Relaxed structures from a DFT study of HfC (Fm-3m)

They can include metastable forms and reference structures, such as a clean host or a free molecule. Learned potentials proposed many of the starting structures, and made any amorphous part.

A crystal (1 C and 1 Hf atoms), relaxed in rev-vdW-DF2:
2
Lattice="0 2.3173 2.3173 2.3173 0 2.3173 2.3173 2.3173 0" pbc="T T T"
Hf 0 0 0
C 2.317 2.317 2.317
